Relaxed structures from a DFT study of the (311) twin boundary in β-Sn

They can include metastable forms and reference structures, such as a clean host or a free molecule. Learned potentials proposed many of the starting structures, and made any amorphous part.

One form of the boundary (Sn74), relaxed in r2SCAN:
74
Lattice="6.6919 0 0 2.1338 10.2638 0 0 0 30.5293" pbc="T T T"
Sn 4.163 5.054 0.334
Sn 6.008 0.531 0.87
Sn 2.271 1.106 1.254
Sn 6.338 6.772 1.559
Sn 2.626 7.429 1.896
Sn 4.518 2.808 2.399
Sn 0.777 3.431 2.79
Sn 4.839 9.106 3.215
Sn 7.761 9.603 3.647
Sn 3.019 5.147 3.848
Sn 5.874 5.809 4.4
Sn 1.121 1.1 4.861
Sn 4.265 1.607 5.347
Sn 1.615 7.295 5.462
Sn 4.384 8.156 6.028
Sn 6.351 3.541 6.218
Sn 2.557 3.838 6.453
Sn 1.196 0.358 7.864
Sn 6.636 7.364 7.893
Sn 4.159 0.217 8.007
Sn 6.108 4.592 8.953
Sn 3.228 4.109 9.276
Sn 1.974 8.645 9.607
Sn 0.994 2.298 10.265
Sn 4.924 8.072 10.286
Sn 4.676 1.75 10.618
Sn 2.716 6.174 11.304
Sn 6.458 5.794 11.708
Sn 2.489 0.189 12.032
Sn 8.339 9.744 12.377
Sn 4.349 3.933 12.845
Sn 1.338 3.444 13.183
Sn 6.144 8.085 13.675
Sn 3.166 7.517 14.031
Sn 5.851 1.715 14.39
Sn 2.883 1.175 14.876
Sn 7.651 5.721 15.208
Sn 4.663 5.21 15.599
Sn 2.818 9.733 16.135
Sn 6.555 9.158 16.519
Sn 2.487 3.492 16.824
Sn 6.2 2.835 17.16
Sn 4.308 7.456 17.664
Sn 8.049 6.832 18.055
Sn 3.986 1.158 18.48
Sn 1.064 0.661 18.911
Sn 5.806 5.117 19.112
Sn 2.952 4.455 19.665
Sn 7.705 9.164 20.126
Sn 4.561 8.656 20.612
Sn 7.21 2.969 20.727
Sn 4.442 2.108 21.293
Sn 2.475 6.723 21.483
Sn 6.268 6.425 21.718
Sn 7.629 9.906 23.128
Sn 2.19 2.899 23.157
Sn 4.666 10.047 23.272
Sn 2.718 5.672 24.218
Sn 5.598 6.155 24.54
Sn 6.851 1.618 24.872
Sn 7.832 7.966 25.529
Sn 3.901 2.192 25.551
Sn 4.15 8.513 25.883
Sn 6.109 4.09 26.569
Sn 2.368 4.47 26.973
Sn 6.336 10.074 27.297
Sn 0.487 0.52 27.642
Sn 4.477 6.33 28.11
Sn 7.487 6.82 28.448
Sn 2.682 2.178 28.94
Sn 5.66 2.746 29.296
Sn 2.975 8.548 29.654
Sn 5.943 9.089 30.141
Sn 1.175 4.543 30.472

One form of the boundary (Sn72), relaxed in r2SCAN:
72
Lattice="6.6919 0 0 2.1338 10.2638 0 0 0 29.6093" pbc="T T T"
Sn 5.72 9.714 0.136
Sn 7.608 5.233 0.649
Sn 3.892 5.722 1.027
Sn 5.816 1.186 1.331
Sn 2.091 1.672 1.885
Sn 6.098 7.491 2.171
Sn 2.335 8.095 2.765
Sn 4.264 3.443 3.075
Sn 7.26 3.919 3.358
Sn 4.63 9.741 3.831
Sn 5.407 0.322 4.239
Sn 2.729 5.709 4.538
Sn 5.608 6.253 4.907
Sn 1.111 1.641 5.609
Sn 7.461 8.255 6.122
Sn 3.957 2.406 6.191
Sn 6.48 4.064 6.731
Sn 2.111 5.911 7.454
Sn 4.552 7.912 7.454
Sn 4.378 0.118 8.138
Sn 2.854 10.229 8.122
Sn 3.177 3.613 9.074
Sn 6.07 3.586 9.571
Sn 8.317 7.897 9.843
Sn 5.392 7.385 10.227
Sn 1.474 1.612 10.484
Sn 4.799 1.098 11.02
Sn 3.099 5.649 11.358
Sn 6.815 5.211 11.879
Sn 4.769 9.514 12.214
Sn 8.521 9.193 12.579
Sn 4.551 3.426 13.027
Sn 1.556 2.831 13.383
Sn 6.425 7.414 13.922
Sn 3.406 6.766 14.212
Sn 6.072 1.13 14.659
Sn 3.105 0.549 14.941
Sn 1.217 5.03 15.453
Sn 4.933 4.542 15.832
Sn 3.01 9.078 16.136
Sn 6.735 8.592 16.689
Sn 2.728 2.773 16.975
Sn 6.491 2.168 17.569
Sn 4.561 6.82 17.88
Sn 1.566 6.345 18.163
Sn 4.196 0.523 18.636
Sn 3.419 9.942 19.044
Sn 6.097 4.555 19.342
Sn 3.218 4.011 19.712
Sn 7.715 8.623 20.413
Sn 1.365 2.009 20.926
Sn 4.869 7.858 20.995
Sn 2.346 6.199 21.536
Sn 4.273 2.352 22.258
Sn 6.714 4.352 22.259
Sn 5.972 0.035 22.926
Sn 4.447 10.146 22.942
Sn 5.649 6.651 23.879
Sn 2.755 6.678 24.376
Sn 0.509 2.367 24.647
Sn 3.434 2.878 25.032
Sn 7.352 8.652 25.289
Sn 4.026 9.166 25.825
Sn 5.727 4.615 26.162
Sn 2.011 5.052 26.683
Sn 4.057 0.749 27.019
Sn 0.305 1.071 27.384
Sn 4.275 6.838 27.831
Sn 7.27 7.433 28.188
Sn 2.401 2.85 28.727
Sn 5.42 3.498 29.017
Sn 2.754 9.134 29.463

One form of the boundary (Sn148), relaxed in r2SCAN:
148
Lattice="13.3838 0 0 2.1338 10.2638 0 0 0 30.4049" pbc="T T T"
Sn 1.253 3.798 0.391
Sn 7.918 3.831 0.441
Sn 4.282 4.284 0.76
Sn 10.952 4.286 0.788
Sn 8.265 10.067 1.286
Sn 14.91 10.107 1.296
Sn 9.128 0.444 1.612
Sn 2.388 0.468 1.587
Sn 6.372 6.128 1.961
Sn 13.056 6.123 2.009
Sn 2.637 6.501 2.25
Sn 9.326 6.554 2.283
Sn 4.615 2.043 2.891
Sn 11.256 2.183 3.018
Sn 7.57 2.639 3.273
Sn 0.876 2.669 3.271
Sn 4.7 8.406 3.449
Sn 11.677 8.419 3.506
Sn 14.927 8.844 4.108
Sn 8.393 8.822 4.152
Sn 3.149 4.424 4.346
Sn 9.796 4.518 4.447
Sn 6.024 4.927 4.703
Sn 12.756 4.978 4.816
Sn 4.026 0.401 5.424
Sn 10.657 0.405 5.418
Sn 1.067 0.612 5.507
Sn 7.703 0.7 5.668
Sn 10.529 7.157 6.003
Sn 6.214 7.561 6.012
Sn 1.658 6.653 6.088
Sn 13.102 3.131 7.133
Sn 6.367 3.199 7.092
Sn 9.29 3.462 7.118
Sn 2.6 3.586 7.096
Sn 12.861 7.75 7.774
Sn 3.939 7.473 7.923
Sn 8.322 7.059 8.058
Sn 4.322 1.318 8.26
Sn 11.049 1.279 8.272
Sn 1.271 0.607 8.611
Sn 7.989 0.676 8.746
Sn 6.068 5.359 9.181
Sn 12.677 5.234 9.259
Sn 9.778 4.859 9.647
Sn 3.107 4.895 9.658
Sn 7.875 9.318 9.891
Sn 14.585 9.252 9.928
Sn 4.961 8.777 10.442
Sn 11.557 8.772 10.419
Sn 0.872 2.987 10.703
Sn 7.599 3.018 10.72
Sn 4.573 2.587 11.106
Sn 11.284 2.49 11.189
Sn 2.629 7.103 11.617
Sn 9.356 7.062 11.667
Sn 6.388 6.448 12.005
Sn 13.069 6.439 11.999
Sn 2.411 0.777 12.364
Sn 9.076 0.79 12.363
Sn 6.095 0.209 12.709
Sn 12.803 0.2 12.732
Sn 4.223 4.729 13.243
Sn 10.912 4.725 13.235
Sn 1.226 4.21 13.544
Sn 7.927 4.18 13.583
Sn 6.031 8.745 13.983
Sn 12.728 8.735 13.976
Sn 3.058 8.232 14.417
Sn 9.732 8.277 14.427
Sn 5.725 2.429 14.773
Sn 12.448 2.389 14.784
Sn 2.753 1.901 15.178
Sn 9.463 1.868 15.185
Sn 7.6 6.433 15.643
Sn 14.264 6.465 15.594
Sn 4.565 5.978 15.991
Sn 11.235 5.98 15.963
Sn 0.607 0.156 16.498
Sn 7.253 0.196 16.489
Sn 6.39 9.819 16.815
Sn 13.129 9.796 16.79
Sn 2.462 4.14 17.211
Sn 9.145 4.136 17.163
Sn 6.192 3.71 17.486
Sn 12.881 3.763 17.452
Sn 10.902 8.221 18.093
Sn 4.261 8.081 18.221
Sn 7.947 7.625 18.475
Sn 14.642 7.595 18.473
Sn 3.84 1.845 18.709
Sn 10.818 1.858 18.651
Sn 0.59 1.42 19.311
Sn 7.124 1.442 19.355
Sn 12.369 5.839 19.548
Sn 5.721 5.746 19.65
Sn 9.493 5.337 19.906
Sn 2.762 5.286 20.018
Sn 4.861 9.858 20.621
Sn 11.491 9.862 20.627
Sn 14.45 9.652 20.71
Sn 7.815 9.564 20.871
Sn 9.304 2.703 21.215
Sn 4.988 3.107 21.206
Sn 13.859 3.611 21.29
Sn 12.917 6.678 22.298
Sn 6.228 6.801 22.32
Sn 2.416 7.133 22.336
Sn 9.15 7.065 22.295
Sn 2.657 2.513 22.976
Sn 11.579 2.79 23.125
Sn 7.195 3.205 23.26
Sn 11.196 8.946 23.462
Sn 4.469 8.985 23.475
Sn 14.247 9.657 23.813
Sn 7.528 9.588 23.949
Sn 9.45 4.905 24.384
Sn 2.841 5.03 24.461
Sn 5.739 5.404 24.85
Sn 12.41 5.369 24.861
Sn 7.643 0.946 25.093
Sn 0.933 1.012 25.13
Sn 3.961 1.492 25.621
Sn 10.557 1.487 25.645
Sn 7.919 7.246 25.922
Sn 14.646 7.277 25.906
Sn 10.945 7.677 26.308
Sn 4.234 7.774 26.392
Sn 12.889 3.161 26.819
Sn 6.162 3.202 26.869
Sn 2.449 3.825 27.202
Sn 9.129 3.815 27.208
Sn 6.442 9.474 27.566
Sn 13.106 9.487 27.566
Sn 2.714 10.063 27.934
Sn 9.423 10.055 27.911
Sn 4.606 5.539 28.437
Sn 11.295 5.535 28.445
Sn 14.291 6.054 28.747
Sn 7.59 6.084 28.786
Sn 2.789 1.529 29.179
Sn 9.486 1.519 29.185
Sn 5.786 1.987 29.63
Sn 12.46 2.032 29.619
Sn 9.792 7.835 29.975
Sn 3.069 7.875 29.986
Sn 6.055 8.396 30.387
Sn 12.765 8.363 30.38

One form of the boundary (Sn72), relaxed in r2SCAN:
72
Lattice="6.6919 0 0 2.1338 10.2638 0 0 0 29.5436" pbc="T T T"
Sn 2.258 2.606 0.475
Sn 5.214 3.335 0.789
Sn 2.571 8.994 1.251
Sn 5.519 9.641 1.547
Sn 7.427 5.088 1.935
Sn 3.684 5.605 2.417
Sn 5.625 1.055 2.772
Sn 1.885 1.609 3.296
Sn 5.939 7.323 3.5
Sn 2.155 7.911 4.15
Sn 4.082 3.353 4.486
Sn 7.061 3.874 4.685
Sn 4.444 9.585 5.144
Sn 5.171 0.136 5.637
Sn 2.518 5.56 6.047
Sn 5.365 6.429 6.357
Sn 0.97 1.46 6.913
Sn 3.771 2.224 7.536
Sn 7.527 8.107 7.553
Sn 6.175 3.931 7.744
Sn 4.549 7.912 8.933
Sn 2.178 5.821 9.071
Sn 0.769 0.015 9.523
Sn 4.416 0.048 9.543
Sn 3.67 3.579 10.533
Sn 6.663 4.275 10.618
Sn 1.799 8.005 11.309
Sn 5.584 7.464 11.646
Sn 1.412 1.86 11.755
Sn 5.109 1.295 12.326
Sn 3.31 5.736 12.749
Sn 7.04 5.306 13.403
Sn 5.025 9.812 13.459
Sn 2.098 9.323 13.99
Sn 4.759 3.52 14.387
Sn 1.795 2.871 14.731
Sn 6.568 7.658 15.247
Sn 3.612 6.929 15.561
Sn 6.255 1.27 16.023
Sn 3.307 0.623 16.318
Sn 1.399 5.175 16.707
Sn 5.142 4.659 17.189
Sn 3.2 9.209 17.544
Sn 6.94 8.654 18.068
Sn 2.886 2.941 18.272
Sn 6.67 2.353 18.922
Sn 4.744 6.911 19.258
Sn 1.764 6.39 19.457
Sn 4.382 0.679 19.916
Sn 3.655 10.128 20.409
Sn 6.307 4.704 20.819
Sn 3.461 3.834 21.129
Sn 7.856 8.804 21.685
Sn 1.299 2.157 22.325
Sn 5.055 8.04 22.308
Sn 2.651 6.333 22.516
Sn 4.276 2.352 23.705
Sn 6.648 4.443 23.843
Sn 4.41 10.215 24.315
Sn 8.057 10.249 24.295
Sn 5.156 6.685 25.305
Sn 2.163 5.988 25.39
Sn 7.027 2.259 26.081
Sn 3.241 2.799 26.418
Sn 7.414 8.403 26.527
Sn 3.717 8.969 27.098
Sn 5.516 4.528 27.52
Sn 3.801 0.452 28.231
Sn 1.786 4.958 28.175
Sn 6.728 0.941 28.762
Sn 4.067 6.743 29.159
Sn 7.03 7.393 29.503

The cleaved cell (Sn72), relaxed in r2SCAN:
72
Lattice="6.6919 0 0 2.1338 10.2638 0 0 0 42.6093" pbc="T T F"
Sn 6.761 8.277 6.868
Sn 4.778 2.947 7.923
Sn 1.723 3.493 7.918
Sn 1.814 6.367 8.229
Sn 4.54 7.371 8.488
Sn 4.915 0.149 8.857
Sn 3.121 9.735 9.43
Sn 6.531 3.574 10.276
Sn 3.249 3.219 10.573
Sn 8.265 7.576 10.914
Sn 5.358 7.129 11.26
Sn 1.196 1.249 11.712
Sn 4.756 0.798 11.838
Sn 3.076 5.486 12.441
Sn 6.72 4.908 12.924
Sn 4.883 9.272 13.299
Sn 1.89 8.897 13.651
Sn 4.622 2.99 14.083
Sn 1.615 2.534 14.442
Sn 6.447 7.127 15.001
Sn 3.423 6.51 15.29
Sn 6.104 0.811 15.686
Sn 3.095 0.296 16.065
Sn 1.223 4.74 16.492
Sn 4.952 4.248 16.869
Sn 3.083 8.777 17.328
Sn 6.781 8.27 17.738
Sn 2.768 2.549 18.177
Sn 6.506 1.925 18.494
Sn 4.61 6.466 18.958
Sn 1.607 6.017 19.233
Sn 4.296 0.248 19.689
Sn 3.48 9.881 20.148
Sn 6.201 4.182 20.56
Sn 3.475 3.139 21.191
Sn 7.804 8.323 21.359
Sn 4.929 7.713 21.847
Sn 0.918 1.912 22.081
Sn 2.634 5.809 22.298
Sn 6.499 5.276 23.397
Sn 4.133 1.768 23.825
Sn 8.257 9.861 23.822
Sn 4.466 9.667 24.143
Sn 7.045 2.762 25.032
Sn 2.335 5.875 25.304
Sn 5.128 6.966 25.498
Sn 3.139 3.12 26.289
Sn 7.581 8.408 26.336
Sn 3.56 9.616 27.101
Sn 5.709 4.379 27.326
Sn 4.013 0.442 28.045
Sn 1.626 5.58 28.309
Sn 6.678 1.61 28.499
Sn 4.234 7.034 28.61
Sn 2.554 2.866 29.339
Sn 6.942 8.054 29.425
Sn 5.098 4.104 30.389
Sn 2.788 9.187 30.506
Sn 3.238 0.118 31.389
Sn 5.92 1.458 31.564
Sn 7.593 5.249 31.569
Sn 3.67 6.423 31.716
Sn 6.177 7.705 32.738
Sn 1.776 2.51 32.754
Sn 4.389 3.774 33.542
Sn 2.152 8.853 33.489
Sn 5.388 1.079 34.569
Sn 4.804 10.158 34.556
Sn 7.07 4.972 34.674
Sn 3.064 6.227 34.719
Sn 1.11 2.238 35.741
Sn 5.554 7.4 35.728

The cleaved cell (Sn72), relaxed in r2SCAN:
72
Lattice="6.6919 0 0 2.1338 10.2638 0 0 0 42.6093" pbc="T T F"
Sn 1.355 1.552 6.608
Sn 6.612 6.429 7.036
Sn 6.341 3.614 7.75
Sn 3.784 2.197 8.006
Sn 4.647 7.719 8.862
Sn 2.124 6.106 8.955
Sn 3.074 10.19 8.987
Sn 6.84 10.037 9.481
Sn 3.039 3.66 10.428
Sn 6.054 3.57 10.667
Sn 7.904 7.67 11.246
Sn 1.34 1.408 11.583
Sn 5.035 7.272 11.677
Sn 4.811 1.037 12.185
Sn 2.971 5.456 12.837
Sn 6.664 5.084 13.129
Sn 4.687 9.546 13.484
Sn 8.435 9.129 13.79
Sn 4.471 3.214 14.328
Sn 1.44 2.703 14.647
Sn 6.371 7.298 15.218
Sn 3.369 6.693 15.629
Sn 6.016 0.982 15.982
Sn 3.031 0.433 16.257
Sn 1.161 4.882 16.734
Sn 4.872 4.405 17.098
Sn 2.932 9.007 17.509
Sn 6.666 8.425 18.004
Sn 2.674 2.655 18.337
Sn 6.432 2.097 18.871
Sn 4.473 6.684 19.171
Sn 1.502 6.193 19.471
Sn 4.193 0.394 19.919
Sn 3.454 9.736 20.394
Sn 6.019 4.471 20.698
Sn 3.231 3.613 21.208
Sn 7.689 8.493 21.709
Sn 0.922 1.951 22.076
Sn 4.875 7.769 22.424
Sn 2.381 6.023 22.714
Sn 4.277 2.24 23.698
Sn 6.655 4.459 23.671
Sn 4.416 10.222 24.141
Sn 8.147 10.194 24.194
Sn 5.646 6.729 25.361
Sn 2.772 6.209 25.637
Sn 0.591 2.392 25.897
Sn 3.449 3.119 26.394
Sn 7.694 8.509 26.604
Sn 4.076 9.303 27.014
Sn 5.874 4.604 27.555
Sn 4.149 0.724 28.159
Sn 1.975 5.338 28.386
Sn 0.369 1.072 28.68
Sn 4.447 6.978 28.909
Sn 7.274 7.773 29.638
Sn 2.596 2.791 29.787
Sn 5.355 3.844 30.582
Sn 2.928 9.151 30.832
Sn 5.716 10.191 31.145
Sn 1.139 5.18 31.682
Sn 3.946 6.206 31.853
Sn 6.033 1.342 32.205
Sn 2.075 2.366 32.732
Sn 6.346 7.547 33.001
Sn 4.603 3.555 33.913
Sn 2.33 8.906 33.867
Sn 5.091 9.929 34.367
Sn 7.182 5.075 34.732
Sn 3.266 6.124 34.832
Sn 5.451 0.962 35.21
Sn 5.661 7.351 36.001

The cleaved cell (Sn72), relaxed in r2SCAN under constraints:
72
Lattice="6.6919 0 0 2.1338 10.2638 0 0 0 42.6093" pbc="T T F"
Sn 1.413 1.626 6.561
Sn 6.66 6.518 6.957
Sn 6.407 3.705 7.694
Sn 3.845 2.301 7.937
Sn 4.702 7.809 8.789
Sn 2.171 6.221 8.883
Sn 1.011 0.025 8.957
Sn 6.902 10.151 9.434
Sn 3.099 3.776 10.352
Sn 6.118 3.688 10.612
Sn 7.988 7.783 11.187
Sn 1.407 1.538 11.535
Sn 5.113 7.392 11.605
Sn 4.876 1.172 12.136
Sn 3.043 5.572 12.761
Sn 6.729 5.206 13.068
Sn 4.744 9.661 13.414
Sn 8.494 9.256 13.729
Sn 4.533 3.336 14.292
Sn 1.5 2.847 14.596
Sn 6.437 7.412 15.16
Sn 3.445 6.779 15.534
Sn 6.093 1.112 15.948
Sn 3.096 0.55 16.178
Sn 1.217 5.03 16.708
Sn 4.933 4.542 17.086
Sn 3.01 9.078 17.39
Sn 6.735 8.592 17.944
Sn 2.728 2.773 18.23
Sn 6.491 2.168 18.824
Sn 4.561 6.82 19.134
Sn 1.566 6.345 19.418
Sn 4.196 0.523 19.89
Sn 3.419 9.942 20.299
Sn 6.097 4.555 20.597
Sn 3.218 4.011 20.966
Sn 7.715 8.623 21.668
Sn 1.365 2.009 22.181
Sn 4.869 7.858 22.25
Sn 2.346 6.199 22.791
Sn 4.273 2.352 23.513
Sn 6.714 4.352 23.513
Sn 5.972 0.035 24.181
Sn 4.447 10.146 24.197
Sn 5.649 6.651 25.133
Sn 2.755 6.678 25.63
Sn 0.509 2.367 25.902
Sn 3.434 2.878 26.286
Sn 7.352 8.652 26.543
Sn 4.026 9.166 27.079
Sn 5.727 4.615 27.417
Sn 2.011 5.052 27.938
Sn 4.057 0.749 28.274
Sn 0.305 1.071 28.638
Sn 4.275 6.838 29.086
Sn 7.27 7.433 29.442
Sn 2.401 2.85 29.981
Sn 5.42 3.498 30.271
Sn 2.754 9.134 30.718
Sn 5.72 9.714 31
Sn 7.629 5.245 31.479
Sn 3.916 5.685 31.849
Sn 5.806 1.145 32.178
Sn 1.882 2.068 32.845
Sn 6.132 7.254 33.248
Sn 2.23 8.559 33.781
Sn 4.464 3.288 33.956
Sn 4.897 9.839 34.094
Sn 7.351 4.364 34.389
Sn 3.203 5.927 34.863
Sn 5.307 0.57 35.152
Sn 5.878 6.374 36.048

The cleaved cell (Sn72), relaxed in r2SCAN under constraints:
72
Lattice="6.6919 0 0 2.1338 10.2638 0 0 0 42.6093" pbc="T T F"
Sn 6.429 5.362 6.827
Sn 4.677 7.588 7.787
Sn 2.206 5.946 8.156
Sn 2.917 9.968 8.362
Sn 6.607 10.026 8.576
Sn 6.225 3.902 9.388
Sn 3.311 3.627 9.605
Sn 8.244 7.978 10.209
Sn 1.25 1.68 10.562
Sn 5.306 7.457 10.629
Sn 4.848 1.092 11.274
Sn 2.992 5.623 11.761
Sn 6.712 5.127 12.057
Sn 4.757 9.678 12.474
Sn 8.511 9.198 12.916
Sn 4.567 3.366 13.311
Sn 1.543 2.848 13.634
Sn 6.408 7.379 14.183
Sn 3.419 6.789 14.532
Sn 6.07 1.154 14.965
Sn 3.094 0.54 15.252
Sn 1.217 5.03 15.74
Sn 4.933 4.542 16.119
Sn 3.01 9.078 16.423
Sn 6.735 8.592 16.976
Sn 2.728 2.773 17.262
Sn 6.491 2.168 17.856
Sn 4.561 6.82 18.166
Sn 1.566 6.345 18.45
Sn 4.196 0.523 18.922
Sn 3.419 9.942 19.331
Sn 6.097 4.555 19.629
Sn 3.218 4.011 19.999
Sn 7.715 8.623 20.7
Sn 1.365 2.009 21.213
Sn 4.869 7.858 21.282
Sn 2.346 6.199 21.823
Sn 4.273 2.352 22.545
Sn 6.714 4.352 22.545
Sn 5.972 0.035 23.213
Sn 4.447 10.146 23.229
Sn 5.649 6.651 24.165
Sn 2.755 6.678 24.662
Sn 0.509 2.367 24.934
Sn 3.434 2.878 25.318
Sn 7.352 8.652 25.575
Sn 4.026 9.166 26.111
Sn 5.727 4.615 26.449
Sn 2.011 5.052 26.97
Sn 4.057 0.749 27.306
Sn 0.305 1.071 27.67
Sn 4.275 6.838 28.118
Sn 7.27 7.433 28.474
Sn 2.401 2.85 29.014
Sn 5.42 3.498 29.304
Sn 2.754 9.134 29.75
Sn 5.72 9.714 30.032
Sn 7.63 5.142 30.558
Sn 3.849 5.788 31.017
Sn 5.79 1.159 31.351
Sn 2.079 1.627 31.771
Sn 6.207 7.467 31.933
Sn 2.355 8.06 32.727
Sn 4.283 3.413 32.847
Sn 7.074 4.372 33.423
Sn 4.722 9.571 33.81
Sn 5.42 0.455 34.399
Sn 1.317 1.886 34.78
Sn 3.007 5.694 34.77
Sn 5.763 6.763 34.797
Sn 3.922 2.853 35.772
Sn 8.194 8.091 35.782
